Relaxed surfaces of Ti2O3 (Immm)

Miller indices refer to the conventional cell with roughly a = 3.0 Å, b = 9.2 Å, c = 4.0 Å. A slab's termination, or an adsorbate's site, needn't be the most stable one. Unless it was free, the lattice is the bulk crystal's, which may come from another functional.

A (270) slab (96 O and 64 Ti atoms, net moment 2 μB), relaxed in r2SCAN+U:
160
Lattice="7.6704 0 0 0 26.5741 0 0 0 21.7259" pbc="T T F"
O 1.834 17.521 7.22
O 5.834 17.673 7.197
O 3.853 24.282 7.218
O 7.655 24.265 7.223
O 1.915 4.319 7.281
O 5.749 4.318 7.289
O 3.832 10.857 7.307
O 7.665 10.987 7.283
Ti 1.927 19.734 7.506
Ti 5.749 19.765 7.517
O 0 1.812 7.627
O 3.826 1.795 7.625
Ti 1.914 6.498 7.617
Ti 5.748 6.493 7.623
O 1.897 8.441 7.634
O 5.766 8.435 7.638
Ti 3.833 13.104 7.58
Ti 7.665 13.135 7.573
O 7.642 15.052 7.607
O 3.857 15.18 7.633
Ti 3.829 17.118 7.612
Ti 0.007 17.171 7.621
O 3.795 19.229 7.63
O 5.749 21.708 7.555
O 1.996 21.787 7.586
Ti 1.877 23.82 7.607
Ti 5.725 23.826 7.626
Ti 3.828 26.424 7.578
Ti 7.661 26.452 7.598
Ti 3.829 3.877 7.691
Ti 7.669 3.891 7.692
Ti 1.919 10.509 7.689
Ti 5.738 10.501 7.693
O 1.964 12.684 7.725
O 5.698 12.677 7.731
O 0.05 19.376 7.679
O 1.902 25.951 7.739
O 3.833 6.006 7.8
O 7.665 6.007 7.796
O 5.755 25.95 7.76
O 1.967 19.648 9.546
O 5.705 19.648 9.527
O 3.832 13.005 9.629
O 7.669 13.007 9.594
Ti 0.004 15.205 9.637
Ti 3.833 15.176 9.646
Ti 1.917 21.795 9.564
Ti 5.738 21.799 9.585
O 3.834 26.286 9.618
O 7.669 26.301 9.638
Ti 0 1.877 9.66
Ti 3.832 1.872 9.662
O 3.827 3.951 9.749
O 1.914 6.367 9.653
O 5.744 6.377 9.66
Ti 1.904 8.521 9.664
Ti 5.746 8.534 9.672
O 1.892 10.601 9.744
O 5.752 10.609 9.748
O 3.851 17.219 9.713
O 7.659 17.279 9.735
O 1.917 23.87 9.668
O 5.752 23.866 9.686
O 0.021 3.951 9.754
Ti 0.004 19.272 9.792
Ti 1.913 25.919 9.848
Ti 3.826 6.01 9.91
Ti 7.657 6.012 9.912
Ti 1.919 12.665 9.916
Ti 5.753 12.672 9.913
O 1.913 14.808 9.943
Ti 3.831 19.294 9.851
O 3.841 21.447 9.921
O 7.665 21.363 9.908
Ti 5.752 25.929 9.868
O 1.914 1.506 9.987
O 5.753 1.52 9.961
O 3.827 8.171 9.979
O 7.66 8.17 9.976
O 5.759 14.803 9.962
O 1.905 21.762 11.736
O 5.75 21.762 11.729
O 0.003 1.859 11.795
O 3.829 1.861 11.795
O 1.916 8.507 11.787
O 5.742 8.506 11.797
O 3.839 15.134 11.768
O 7.667 15.15 11.769
Ti 3.827 17.286 11.786
Ti 1.907 23.925 11.78
Ti 5.743 23.915 11.818
Ti 3.84 3.992 11.864
Ti 7.659 3.995 11.867
Ti 1.905 10.632 11.863
Ti 5.753 10.639 11.864
Ti 0.005 17.282 11.855
O 0.005 6.053 12.036
O 3.823 6.066 12.04
O 1.927 12.694 12.006
O 5.749 12.708 12.015
O 3.847 19.331 11.972
O 7.658 19.329 11.957
Ti 3.824 21.409 12.036
Ti 7.666 21.396 12.044
O 1.935 26 12.002
O 5.763 25.973 12.002
Ti 1.919 1.485 12.136
Ti 5.754 1.463 12.12
O 5.751 3.666 12.138
Ti 3.821 8.121 12.118
Ti 7.658 8.118 12.139
O 7.664 10.315 12.145
Ti 1.922 14.771 12.112
Ti 5.754 14.778 12.103
O 1.92 16.941 12.106
O 5.747 16.943 12.136
O 0 23.558 12.054
O 3.829 23.563 12.058
O 1.915 3.666 12.153
O 3.832 10.305 12.158
O 1.916 23.932 13.888
O 5.759 23.903 13.928
O 3.884 3.962 14.021
O 7.609 3.955 14.041
O 1.871 10.613 14.024
O 5.795 10.619 14.033
O 0.048 17.262 13.991
O 3.786 17.282 13.998
Ti 0.016 19.434 13.992
Ti 3.823 19.456 14.022
O 5.703 1.486 14.116
Ti 3.821 6.122 14.095
Ti 7.618 6.128 14.097
O 0.075 8.156 14.12
Ti 1.941 12.785 14.078
Ti 5.79 12.8 14.081
O 1.901 14.808 14.095
O 5.725 14.894 14.131
O 3.857 21.508 14.075
O 7.651 21.484 14.073
Ti 0.008 23.423 14.095
Ti 3.835 23.452 14.097
Ti 1.944 26.038 14.062
Ti 5.795 26.02 14.065
O 1.912 1.577 14.161
Ti 1.915 3.511 14.18
Ti 5.754 3.494 14.197
O 3.815 8.236 14.153
Ti 3.828 10.16 14.181
Ti 7.662 10.187 14.2
Ti 1.935 16.845 14.164
Ti 5.746 16.835 14.158
O 5.756 18.954 14.427
O 1.918 19.107 14.399
O 1.936 5.637 14.502
O 5.738 5.798 14.479
O 3.84 12.302 14.485
O 7.651 12.454 14.461
O 0.016 25.588 14.477
O 3.82 25.586 14.47

A (270) slab (96 O and 64 Ti atoms), relaxed in r2SCAN+U:
160
Lattice="7.6704 0 0 0 26.5741 0 0 0 21.7259" pbc="T T F"
O 5.769 4.208 7.278
O 1.91 4.369 7.256
O 0.017 10.85 7.283
O 3.821 11.001 7.261
O 1.928 17.481 7.29
O 5.745 17.657 7.253
O 3.849 24.136 7.279
O 7.663 24.292 7.253
Ti 5.749 6.461 7.545
Ti 1.912 19.758 7.542
Ti 3.837 26.406 7.549
O 0.021 1.771 7.597
O 3.848 1.86 7.628
Ti 1.915 6.482 7.57
O 1.929 8.417 7.602
O 5.7 8.496 7.633
Ti 0.01 13.115 7.553
Ti 3.841 13.115 7.565
O 3.862 15.054 7.601
O 7.65 15.144 7.637
Ti 5.749 19.764 7.56
O 5.766 21.703 7.59
O 1.893 21.783 7.624
Ti 0.003 26.409 7.56
Ti 3.809 3.871 7.663
Ti 7.625 3.86 7.66
O 3.877 6.046 7.711
O 7.619 6.042 7.714
Ti 1.922 10.505 7.667
Ti 5.791 10.511 7.666
O 1.871 12.678 7.72
O 5.808 12.684 7.718
Ti 3.789 17.144 7.661
Ti 7.645 17.159 7.67
O 0.044 19.337 7.71
O 3.78 19.321 7.711
Ti 1.927 23.807 7.659
Ti 5.735 23.792 7.658
O 1.973 25.98 7.709
O 5.706 25.966 7.72
Ti 3.827 1.889 9.622
Ti 7.668 1.881 9.633
O 5.751 6.349 9.6
O 1.912 6.354 9.592
Ti 1.922 8.526 9.638
Ti 5.751 8.531 9.62
O 0 13 9.611
O 3.831 12.993 9.589
Ti 0.004 15.177 9.628
Ti 3.835 15.164 9.635
O 1.915 19.632 9.598
O 5.749 19.639 9.581
Ti 1.916 21.816 9.612
Ti 5.758 21.811 9.626
O -0.001 26.277 9.584
O 3.837 26.28 9.609
O 0.002 3.951 9.723
O 3.834 3.964 9.729
O 1.908 10.595 9.731
O 5.722 10.61 9.734
O 3.845 17.236 9.723
O 7.63 17.254 9.735
O 1.903 23.894 9.729
O 5.755 23.88 9.72
O 1.913 1.513 9.947
Ti 3.838 6.022 9.889
Ti 7.658 6.019 9.89
Ti 1.913 12.658 9.901
Ti 5.766 12.663 9.891
Ti 0.007 19.308 9.889
Ti 3.828 19.304 9.883
O 7.667 21.446 9.946
Ti 1.928 25.948 9.892
Ti 5.746 25.948 9.889
O 5.756 1.507 9.956
O 0 8.157 9.96
O 3.825 8.158 9.954
O 1.922 14.801 9.953
O 5.748 14.795 9.964
O 3.837 21.44 9.951
O 3.834 1.855 11.775
O 7.662 1.856 11.768
Ti 0.001 3.993 11.833
Ti 3.818 3.992 11.833
O 1.915 8.492 11.774
O 5.759 8.499 11.775
Ti 1.928 10.631 11.844
Ti 5.748 10.635 11.835
O 3.83 15.137 11.773
O 7.658 15.145 11.781
Ti 3.82 17.278 11.83
Ti 7.664 17.277 11.837
O 1.921 21.774 11.773
O 5.746 21.786 11.755
Ti 1.909 23.914 11.832
Ti 5.76 23.92 11.832
O 3.865 6.044 11.993
O 7.661 6.059 12
O 1.908 12.688 11.999
O 5.753 12.703 12.002
O 0.016 19.328 11.989
O 3.856 19.342 11.995
O 1.918 25.971 11.996
O 5.745 25.989 12
Ti 1.912 1.475 12.104
Ti 5.743 1.487 12.092
O 1.911 3.655 12.115
O 5.753 3.662 12.139
Ti 3.839 8.121 12.108
Ti 7.663 8.129 12.096
O 0.001 10.299 12.135
O 3.836 10.306 12.128
Ti 1.915 14.767 12.106
Ti 5.754 14.771 12.098
O 1.919 16.946 12.116
O 5.742 16.936 12.145
Ti 0.007 21.405 12.1
Ti 3.838 21.412 12.085
O 3.834 23.584 12.131
O 7.669 23.587 12.122
O 0.046 3.974 14.008
O 3.776 3.963 14.009
O 1.974 10.603 14.021
O 5.706 10.619 14.008
O 0.049 17.254 14.008
O 3.781 17.255 14.014
O 1.865 23.874 14.022
O 5.796 23.909 13.998
O 1.941 1.505 14.094
O 5.731 1.595 14.126
Ti 3.795 6.136 14.061
Ti 7.664 6.15 14.063
O 3.891 8.151 14.099
O 7.652 8.243 14.129
Ti 1.983 12.79 14.066
Ti 5.774 12.792 14.062
O 1.835 14.792 14.099
O 5.762 14.881 14.135
Ti 0.042 19.422 14.058
Ti 3.844 19.432 14.059
O 7.582 21.436 14.083
O 3.856 21.521 14.121
Ti 1.914 26.06 14.064
Ti 5.776 26.078 14.061
Ti 1.907 3.531 14.175
Ti 5.744 3.535 14.162
Ti 3.842 10.175 14.182
Ti 7.669 10.186 14.158
Ti 1.922 16.817 14.17
Ti 5.754 16.822 14.168
Ti 0 23.466 14.177
Ti 3.84 23.46 14.153
O 1.9 5.806 14.439
O 3.85 12.447 14.449
O 1.931 19.088 14.443
O 7.656 25.73 14.445
O 5.764 5.647 14.467
O 7.648 12.286 14.465
O 5.733 18.93 14.466
O 3.839 25.571 14.466

A (270) slab with H2O added as an adsorbate (2 H, 97 O and 64 Ti atoms), relaxed in r2SCAN+U with the first 40 atoms held:
163
Lattice="7.6704 0 0 0 26.5741 0 0 0 21.7259" pbc="T T F"
O 5.769 4.209 6.027
O 1.893 4.37 6.012
O 0.016 10.858 6.031
O 3.808 11.01 6.013
O 1.938 17.496 6.037
O 5.727 17.654 6.016
O 3.852 24.137 6.035
O 7.649 24.296 6.015
O 0.01 1.768 6.349
Ti 1.919 6.472 6.318
Ti 5.755 6.478 6.3
O 1.926 8.414 6.349
Ti 0.004 13.121 6.305
Ti 3.838 13.115 6.315
Ti 1.925 19.766 6.305
Ti 5.759 19.751 6.323
Ti 0.003 26.401 6.313
Ti 3.841 26.409 6.305
O 3.759 1.863 6.382
Ti 0.012 3.861 6.413
Ti 3.89 3.87 6.415
O 5.675 8.507 6.376
Ti 1.932 10.505 6.416
Ti 5.808 10.51 6.417
O 3.851 15.055 6.351
O 7.58 15.151 6.383
Ti 0.064 17.147 6.424
Ti 3.853 17.147 6.419
O 5.768 21.696 6.354
O 1.841 21.792 6.387
Ti 1.974 23.8 6.423
Ti 5.769 23.787 6.416
O 3.884 6.043 6.463
O 7.615 6.048 6.464
O 1.861 12.69 6.467
O 5.803 12.68 6.472
O 0.054 19.324 6.475
O 3.784 19.334 6.47
O 1.97 25.97 6.471
O 5.698 25.972 6.467
O 1.908 6.355 8.34
O 3.828 12.989 8.341
O 5.75 19.64 8.343
O 7.665 26.282 8.338
Ti 0.002 1.88 8.383
Ti 3.834 1.888 8.374
O 5.752 6.347 8.353
Ti 1.919 8.524 8.381
Ti 5.748 8.53 8.37
O 7.668 12.994 8.363
Ti 0.004 15.179 8.379
Ti 3.833 15.169 8.389
O 1.919 19.633 8.361
Ti 1.923 21.816 8.377
Ti 5.765 21.809 8.387
O 3.836 26.281 8.363
O 0.008 3.95 8.473
O 3.848 3.965 8.481
O 1.929 10.594 8.478
O 5.744 10.606 8.483
O 3.851 17.234 8.473
O 7.641 17.247 8.483
O 1.927 23.894 8.491
O 5.766 23.881 8.475
Ti 3.832 6.019 8.637
Ti 7.656 6.016 8.639
Ti 1.906 12.661 8.645
Ti 5.755 12.667 8.64
Ti 0.01 19.304 8.648
Ti 3.833 19.301 8.645
Ti 1.919 25.949 8.643
Ti 5.741 25.945 8.643
O 1.907 1.51 8.702
O 5.753 1.51 8.707
O 3.823 8.155 8.702
O 7.668 8.157 8.705
O 1.916 14.8 8.708
O 5.742 14.792 8.719
O 3.84 21.442 8.712
O 7.67 21.443 8.712
O 3.841 1.856 10.526
O 7.667 1.856 10.521
O 1.912 8.49 10.519
O 5.758 8.499 10.52
O 3.833 15.14 10.528
O 7.669 15.136 10.536
O 1.924 21.779 10.537
O 5.75 21.793 10.517
Ti 0.008 3.989 10.583
Ti 3.83 3.989 10.585
Ti 1.926 10.624 10.584
Ti 5.75 10.637 10.581
Ti 0.022 17.282 10.591
Ti 3.816 17.279 10.596
Ti 1.917 23.919 10.591
Ti 5.764 23.922 10.587
O 3.821 6.046 10.741
O 7.65 6.056 10.749
O 1.903 12.684 10.749
O 7.627 19.337 10.75
O 1.9 25.975 10.748
Ti 5.747 1.484 10.845
Ti 7.661 8.122 10.84
O 5.739 12.703 10.759
Ti 5.753 14.779 10.848
O 3.856 19.351 10.752
Ti 3.842 21.416 10.848
O 5.738 25.993 10.752
Ti 1.917 1.476 10.853
O 1.912 3.662 10.864
O 5.754 3.658 10.89
Ti 3.834 8.119 10.852
O 0 10.295 10.888
O 3.832 10.305 10.872
Ti 1.914 14.766 10.87
O 1.916 16.946 10.865
O 5.748 16.945 10.89
Ti 0.009 21.412 10.861
O 3.836 23.588 10.888
O 7.668 23.598 10.877
O 0.053 17.268 12.747
O 3.787 17.27 12.726
O 1.986 1.503 12.847
O 0.049 3.962 12.759
O 3.778 3.967 12.758
Ti 3.774 6.134 12.807
Ti 7.65 6.137 12.811
O 3.917 8.141 12.845
O 1.966 10.572 12.768
O 5.703 10.618 12.755
Ti 1.911 12.735 12.804
Ti 5.72 12.787 12.815
Ti 0.038 19.436 12.815
Ti 3.845 19.437 12.81
O 1.859 23.887 12.78
O 5.795 23.909 12.75
Ti 1.865 26.068 12.815
Ti 5.74 26.075 12.812
O 5.736 1.595 12.88
Ti 1.908 3.522 12.922
Ti 5.744 3.533 12.915
O 7.648 8.226 12.877
Ti 3.837 10.165 12.925
Ti 7.657 10.157 12.909
O 1.925 14.772 12.88
O 5.764 14.882 12.887
Ti 5.758 16.831 12.909
O 7.585 21.445 12.855
O 3.857 21.53 12.883
Ti 3.836 23.468 12.911
Ti 7.668 23.463 12.931
Ti 1.909 16.857 13.002
O 5.771 5.639 13.216
O 1.895 5.796 13.195
O 7.664 12.273 13.223
O 3.842 12.431 13.213
O 5.733 18.933 13.232
O 1.929 19.106 13.191
O 3.848 25.576 13.218
O 7.653 25.734 13.201
H 2.228 15.247 14.552
O 2.116 16.098 15.048
H 2.892 16.245 15.591

A (270) slab with H2O added as an adsorbate (2 H, 97 O and 64 Ti atoms), relaxed in r2SCAN+U with the first 40 atoms held:
163
Lattice="7.6704 0 0 0 26.5741 0 0 0 21.7259" pbc="T T F"
O 5.769 4.209 6.027
O 1.893 4.37 6.012
O 0.016 10.858 6.031
O 3.808 11.01 6.013
O 1.938 17.496 6.037
O 5.727 17.654 6.016
O 3.852 24.137 6.035
O 7.649 24.296 6.015
O 0.01 1.768 6.349
Ti 1.919 6.472 6.318
Ti 5.755 6.478 6.3
O 1.926 8.414 6.349
Ti 0.004 13.121 6.305
Ti 3.838 13.115 6.315
Ti 1.925 19.766 6.305
Ti 5.759 19.751 6.323
Ti 0.003 26.401 6.313
Ti 3.841 26.409 6.305
O 3.759 1.863 6.382
Ti 0.012 3.861 6.413
Ti 3.89 3.87 6.415
O 5.675 8.507 6.376
Ti 1.932 10.505 6.416
Ti 5.808 10.51 6.417
O 3.851 15.055 6.351
O 7.58 15.151 6.383
Ti 0.064 17.147 6.424
Ti 3.853 17.147 6.419
O 5.768 21.696 6.354
O 1.841 21.792 6.387
Ti 1.974 23.8 6.423
Ti 5.769 23.787 6.416
O 3.884 6.043 6.463
O 7.615 6.048 6.464
O 1.861 12.69 6.467
O 5.803 12.68 6.472
O 0.054 19.324 6.475
O 3.784 19.334 6.47
O 1.97 25.97 6.471
O 5.698 25.972 6.467
O 1.908 6.355 8.34
O 3.828 12.991 8.34
O 5.75 19.639 8.344
O 7.665 26.282 8.338
Ti 0.002 1.88 8.383
Ti 3.834 1.888 8.375
O 5.751 6.346 8.353
Ti 1.917 8.525 8.382
Ti 5.748 8.529 8.37
O 7.668 12.992 8.362
Ti 0.008 15.176 8.378
Ti 3.838 15.169 8.386
O 1.919 19.634 8.361
Ti 1.922 21.817 8.378
Ti 5.764 21.809 8.387
O 3.836 26.28 8.363
O 0.008 3.95 8.473
O 3.847 3.965 8.481
O 1.91 10.594 8.479
O 5.737 10.605 8.482
O 3.843 17.237 8.478
O 7.648 17.247 8.488
O 1.929 23.894 8.491
O 5.766 23.881 8.475
Ti 3.831 6.02 8.637
Ti 7.655 6.017 8.64
Ti 1.911 12.661 8.648
Ti 5.759 12.665 8.638
Ti 0.01 19.303 8.647
Ti 3.833 19.304 8.647
Ti 1.919 25.949 8.643
Ti 5.741 25.946 8.643
O 1.907 1.51 8.703
O 5.753 1.51 8.707
O 3.822 8.156 8.702
O 7.667 8.156 8.706
O 1.921 14.798 8.701
O 5.744 14.794 8.713
O 3.84 21.442 8.714
O 7.669 21.443 8.712
O 3.842 1.857 10.526
O 7.668 1.856 10.522
O 1.912 8.492 10.52
O 5.757 8.497 10.52
O 3.836 15.141 10.526
O 7.666 15.139 10.525
O 1.924 21.78 10.537
O 5.75 21.79 10.519
Ti 0.009 3.991 10.584
Ti 3.831 3.99 10.585
Ti 1.925 10.63 10.588
Ti 5.749 10.633 10.58
Ti 3.84 17.278 10.593
Ti 7.667 17.276 10.597
Ti 1.917 23.92 10.591
Ti 5.764 23.922 10.587
O 3.82 6.046 10.741
O 1.902 25.976 10.748
Ti 5.747 1.485 10.845
O 7.651 6.057 10.75
Ti 7.661 8.125 10.843
O 1.908 12.686 10.75
O 5.742 12.7 10.75
Ti 5.759 14.773 10.845
O 3.841 19.348 10.756
O 7.636 19.334 10.75
Ti 3.842 21.416 10.85
O 5.738 25.992 10.752
Ti 1.917 1.477 10.853
O 1.913 3.661 10.864
O 5.755 3.658 10.889
Ti 3.833 8.121 10.852
O 0 10.297 10.886
O 3.832 10.306 10.871
Ti 1.919 14.768 10.862
O 1.914 16.943 10.868
O 5.744 16.947 10.897
Ti 0.008 21.412 10.861
O 3.836 23.587 10.887
O 7.668 23.599 10.874
O 1.989 1.504 12.847
O 0.049 3.965 12.76
O 3.779 3.969 12.759
Ti 3.774 6.137 12.806
Ti 7.65 6.145 12.812
O 3.915 8.142 12.847
O 1.974 10.593 12.771
O 5.706 10.61 12.752
Ti 1.97 12.783 12.814
Ti 5.761 12.771 12.805
O 0.045 17.251 12.779
O 3.783 17.27 12.753
Ti 0.032 19.427 12.81
Ti 3.847 19.441 12.817
O 1.859 23.89 12.779
O 5.797 23.906 12.751
Ti 1.859 26.073 12.814
Ti 5.738 26.077 12.812
O 5.737 1.597 12.879
Ti 1.908 3.528 12.921
Ti 5.745 3.537 12.914
O 7.655 8.236 12.877
Ti 3.836 10.165 12.923
Ti 7.668 10.176 12.908
O 1.845 14.792 12.855
O 5.78 14.857 12.875
Ti 1.922 16.838 12.923
O 7.604 21.441 12.857
O 3.852 21.532 12.884
Ti 3.835 23.473 12.91
Ti 7.668 23.459 12.928
Ti 5.743 16.801 12.969
O 5.772 5.643 13.216
O 1.896 5.797 13.196
O 7.652 12.279 13.229
O 3.848 12.436 13.206
O 5.735 18.964 13.231
O 1.927 19.091 13.209
O 3.851 25.575 13.217
O 7.651 25.735 13.2
O 5.822 16.607 15.203
H 6.322 15.792 15.341
H 6.359 17.326 15.552

A (270) slab with H2O added as an adsorbate (2 H, 97 O and 64 Ti atoms), relaxed in r2SCAN+U with the first 40 atoms held:
163
Lattice="7.6704 0 0 0 26.5741 0 0 0 21.7259" pbc="T T F"
O 5.769 4.209 6.027
O 1.893 4.37 6.012
O 0.016 10.858 6.031
O 3.808 11.01 6.013
O 1.938 17.496 6.037
O 5.727 17.654 6.016
O 3.852 24.137 6.035
O 7.649 24.296 6.015
O 0.01 1.768 6.349
Ti 1.919 6.472 6.318
Ti 5.755 6.478 6.3
O 1.926 8.414 6.349
Ti 0.004 13.121 6.305
Ti 3.838 13.115 6.315
Ti 1.925 19.766 6.305
Ti 5.759 19.751 6.323
Ti 0.003 26.401 6.313
Ti 3.841 26.409 6.305
O 3.759 1.863 6.382
Ti 0.012 3.861 6.413
Ti 3.89 3.87 6.415
O 5.675 8.507 6.376
Ti 1.932 10.505 6.416
Ti 5.808 10.51 6.417
O 3.851 15.055 6.351
O 7.58 15.151 6.383
Ti 0.064 17.147 6.424
Ti 3.853 17.147 6.419
O 5.768 21.696 6.354
O 1.841 21.792 6.387
Ti 1.974 23.8 6.423
Ti 5.769 23.787 6.416
O 3.884 6.043 6.463
O 7.615 6.048 6.464
O 1.861 12.69 6.467
O 5.803 12.68 6.472
O 0.054 19.324 6.475
O 3.784 19.334 6.47
O 1.97 25.97 6.471
O 5.698 25.972 6.467
O 1.913 6.351 8.337
O 3.83 12.995 8.339
O 5.745 19.64 8.344
O 7.667 26.276 8.341
Ti 0.007 1.886 8.39
Ti 3.843 1.899 8.378
O 5.752 6.358 8.351
Ti 1.928 8.521 8.381
Ti 5.758 8.531 8.367
O 7.669 12.998 8.362
Ti 0.011 15.174 8.375
Ti 3.84 15.166 8.384
O 1.917 19.629 8.361
Ti 1.915 21.813 8.374
Ti 5.754 21.81 8.384
O 3.836 26.279 8.365
O 7.665 3.945 8.463
O 3.825 3.961 8.467
O 1.91 10.596 8.476
O 5.734 10.611 8.481
O 3.852 17.237 8.48
O 7.661 17.249 8.486
O 1.914 23.889 8.488
O 5.76 23.88 8.478
Ti 7.666 6.013 8.639
Ti 1.912 12.657 8.645
Ti 5.761 12.664 8.638
Ti 0.001 19.303 8.64
Ti 3.826 19.3 8.645
Ti 1.925 25.951 8.646
Ti 5.744 25.951 8.648
O 1.913 1.509 8.739
O 5.758 1.508 8.716
Ti 3.848 6.012 8.65
O 0.004 8.159 8.707
O 3.831 8.161 8.705
O 1.923 14.802 8.699
O 5.747 14.797 8.713
O 3.832 21.441 8.712
O 7.659 21.44 8.709
O 0.011 1.847 10.546
O 3.84 1.848 10.542
O 1.914 8.506 10.519
O 5.757 8.511 10.523
O 3.839 15.141 10.523
O 7.668 15.143 10.525
O 1.914 21.768 10.532
O 5.745 21.782 10.519
Ti 0.036 4.002 10.607
Ti 3.809 4.007 10.607
Ti 1.925 10.635 10.585
Ti 5.751 10.644 10.578
Ti 0.012 17.273 10.586
Ti 3.832 17.271 10.587
Ti 1.901 23.905 10.587
Ti 5.747 23.92 10.581
O 3.84 6.071 10.737
O 7.642 6.076 10.737
O 1.908 12.694 10.745
O 7.622 19.328 10.749
Ti 0.003 8.138 10.841
Ti 3.846 8.139 10.846
O 5.741 12.71 10.752
Ti 5.763 14.772 10.841
O 3.843 19.338 10.756
Ti 3.828 21.401 10.843
O 1.912 25.98 10.754
O 5.733 25.984 10.766
Ti 1.931 1.507 10.857
Ti 5.755 1.496 10.853
O 1.92 3.661 10.851
O 5.759 3.651 10.89
O 3.833 10.322 10.868
O 7.667 10.313 10.877
Ti 1.923 14.762 10.858
O 1.919 16.945 10.868
O 5.747 16.947 10.895
Ti 7.663 21.399 10.851
O 3.828 23.571 10.892
O 7.657 23.594 10.872
O 0.046 4.017 12.705
O 3.822 4.05 12.692
O 1.855 23.812 12.747
Ti 0.024 6.197 12.803
Ti 3.925 6.191 12.806
O 1.965 10.611 12.76
O 5.698 10.628 12.757
Ti 1.961 12.782 12.813
Ti 5.757 12.793 12.811
O 1.847 14.792 12.849
O 0.046 17.233 12.758
O 3.781 17.245 12.765
Ti 3.812 19.412 12.817
Ti 7.669 19.385 12.813
O 5.788 23.88 12.764
Ti 1.856 25.902 12.802
Ti 5.74 26.058 12.824
O 1.998 1.397 12.938
O 5.727 1.578 12.882
Ti 5.755 3.529 12.919
O 3.815 8.171 12.854
O 7.634 8.27 12.877
Ti 3.839 10.192 12.922
Ti 7.665 10.197 12.902
O 5.761 14.873 12.881
Ti 1.921 16.811 12.929
Ti 5.752 16.801 12.919
O 7.668 21.409 12.859
O 3.87 21.488 12.879
Ti 3.831 23.42 12.917
Ti 7.617 23.385 12.924
Ti 1.918 3.789 13.147
O 5.778 5.683 13.237
O 1.884 5.87 13.178
O 7.648 12.3 13.213
O 3.845 12.45 13.2
O 5.746 18.916 13.23
O 1.93 19.073 13.194
O 3.82 25.514 13.23
O 7.639 25.681 13.2
H 2.267 1.657 13.844
O 2.158 3.099 14.934
H 2.495 3.554 15.708
